Relaxed point defects in AgCuHgSnTe4 (I-4)

Each is one defect in a periodic cell, named by the atoms that it adds and removes. Nearby atoms may have rearranged, and its site needn't be the most stable one. Unless it was free, the lattice is the bulk crystal's, which may come from another functional.

One interstitial I atom (Ag6Cu6Hg6ISn6Te24, charge -1), relaxed in r2SCAN:
49
Lattice="3.2039 -9.6116 -6.245 3.2039 9.6116 -6.245 9.6116 -3.2039 6.245" pbc="T T T"
Hg 6.356 3.228 -9.389
Hg 7.605 -3.149 -9.325
Te 4.866 1.506 -7.671
Te 8.184 -1.342 -7.439
Te 4.391 -5.479 -7.171
Cu 6.641 -6.355 -6.382
Cu 6.379 0.034 -6.262
Cu 12.753 -0.098 -6.187
Ag 9.721 -3.197 -6.04
Te 13.984 -4.303 -5.397
Te 4.882 -7.705 -4.999
Te 5.012 4.707 -5.041
Te 4.913 -1.573 -4.892
Te 7.953 1.506 -4.852
Te 7.972 -4.898 -4.813
Te 11.18 -1.372 -4.643
Hg 3.113 -0.037 -3.308
Sn 6.377 -9.48 -3.235
Sn 6.422 -3.228 -3.193
Sn 12.735 -3.134 -3.153
Sn 6.394 3.09 -3.211
Hg 9.493 6.356 -3.199
Hg 9.686 -6.486 -3.123
I 14.323 -6.413 -3.075
Sn 12.711 3.159 -3.121
Hg 9.474 0.037 -2.919
Te 4.689 1.633 -1.559
Te 8.188 -8.198 -1.463
Te 4.852 -4.797 -1.486
Te 1.758 -1.849 -1.53
Te 7.86 4.707 -1.528
Te 11.095 -4.681 -1.423
Te 7.954 -1.745 -1.355
Te 11.048 1.793 -1.321
Te 10.902 -11.495 -1.179
Cu 3.336 -3.286 -0.121
Ag 12.688 -0.064 -0.071
Ag 0.368 -0.02 -0.124
Cu 9.432 3.336 -0.12
Ag 6.536 -6.509 -0.036
Cu 9.581 -3.195 -0.032
Ag 6.32 0.041 0.031
Ag 12.67 -6.374 0.108
Te 8.066 1.714 1.302
Te 8.101 -4.745 1.415
Te 4.657 -1.698 1.385
Te 10.997 -1.64 1.427
Te 10.99 -8.103 1.454
Sn 9.197 -0.219 3.2

One interstitial I atom (Ag6Cu6Hg6ISn6Te24, charge +1), relaxed in r2SCAN:
49
Lattice="3.2039 -9.6116 -6.245 3.2039 9.6116 -6.245 9.6116 -3.2039 6.245" pbc="T T T"
Hg 7.803 -3.182 -9.324
Te 4.793 1.538 -7.69
Te 8.121 -1.244 -7.525
Te 4.565 -5.311 -7.295
Cu 6.54 -6.53 -6.251
Cu 12.743 -0.03 -6.288
Cu 6.28 0.059 -6.267
Ag 9.612 -3.204 -6.148
Te 13.998 -4.455 -5.205
Te 4.991 4.633 -5.021
Te 4.911 -1.595 -4.877
Te 7.919 1.479 -4.884
Te 4.937 -7.949 -4.807
Te 7.918 -4.91 -4.848
Te 11.177 -1.406 -4.795
Sn 6.541 -9.53 -3.167
Sn 6.43 -3.228 -3.172
Sn 12.674 -3.053 -3.166
Hg 3.156 -0.105 -3.184
Sn 6.402 3.041 -3.191
Hg 9.558 6.318 -3.213
Hg 3.188 -6.397 -3.127
Hg 9.697 -6.372 -3.138
I 14.395 -6.422 -3.093
Sn 12.71 3.168 -3.106
Hg 9.515 0.031 -3.011
Te 8.148 -8.054 -1.451
Te 4.767 -4.705 -1.473
Te 4.723 1.6 -1.49
Te 7.876 4.71 -1.537
Te 10.988 -11.217 -1.441
Te 11.177 -4.681 -1.412
Te 1.635 -1.783 -1.441
Te 8.029 -1.752 -1.4
Te 11.014 1.793 -1.354
Cu 3.211 -3.245 -0.076
Cu 9.587 -3.239 -0.05
Ag 12.606 -0.049 -0.055
Ag 0.125 0.09 -0.127
Cu 9.381 3.301 -0.096
Ag 6.403 -6.438 -0.046
Ag 6.397 -0.022 0.016
Ag 12.668 -6.435 0.2
Te 8.092 -4.783 1.379
Te 4.653 -1.699 1.367
Te 11.023 -1.728 1.444
Te 8.088 1.635 1.395
Te 10.963 -8.14 1.474
Sn 9.469 -0.133 3.152

One interstitial I atom (Ag6Cu6Hg6ISn6Te24, atomic moments summing to 0.7 μB), relaxed in r2SCAN:
49
Lattice="3.2039 -9.6116 -6.245 3.2039 9.6116 -6.245 9.6116 -3.2039 6.245" pbc="T T T"
Ag 6.343 0.102 -12.359
Hg 6.548 -3.218 -9.391
Hg 6.358 3.233 -9.222
Te 8.134 -1.523 -7.744
Te 4.888 1.481 -7.554
Te 4.937 -4.744 -7.541
Cu 6.667 0.037 -6.426
Ag 9.743 -3.223 -6.228
Ag 3.233 3.258 -6.223
Cu 6.173 -6.037 -5.798
Te 8.181 1.573 -5.085
Te 5.17 -1.573 -5.035
Te 11.407 -1.546 -4.801
Te 4.975 4.854 -4.846
Te 4.851 -7.884 -4.694
Te 14.354 -4.872 -4.732
Te 7.986 -4.683 -4.635
Hg 9.633 0.026 -3.234
Sn 6.486 2.999 -3.243
Sn 6.512 -9.537 -3.139
Hg 9.691 -6.325 -3.064
Sn 12.875 -3.186 -3.075
Sn 12.711 3.173 -3.11
Sn 6.47 -3.067 -3.031
Hg 2.28 0.063 -2.986
Hg 9.598 6.406 -3.025
Te 5.037 0.297 -2.913
Te 11.165 -11.051 -1.381
Te 8.184 -8.071 -1.42
Te 4.757 -4.586 -1.418
Te 8.147 -1.575 -1.379
Te 11.097 1.681 -1.413
Te 8.127 4.685 -1.438
Te 11.171 -4.586 -1.342
Te 1.444 -1.829 -1.227
I 4.993 2.18 -0.477
Ag 6.576 -6.225 -0.146
Cu 9.654 -9.568 0.036
Cu 3.231 -3.164 0.019
Cu 9.583 -3.124 -0.006
Cu 9.683 3.292 -0.014
Ag 12.744 -6.336 0.073
Ag 6.707 -0.128 0.441
Te 4.723 -1.661 1.442
Te 10.932 -1.428 1.375
Te 11.112 -8.041 1.491
Te 8.155 -4.654 1.459
Te 8.268 1.808 1.556
Sn 9.638 0.156 3.3
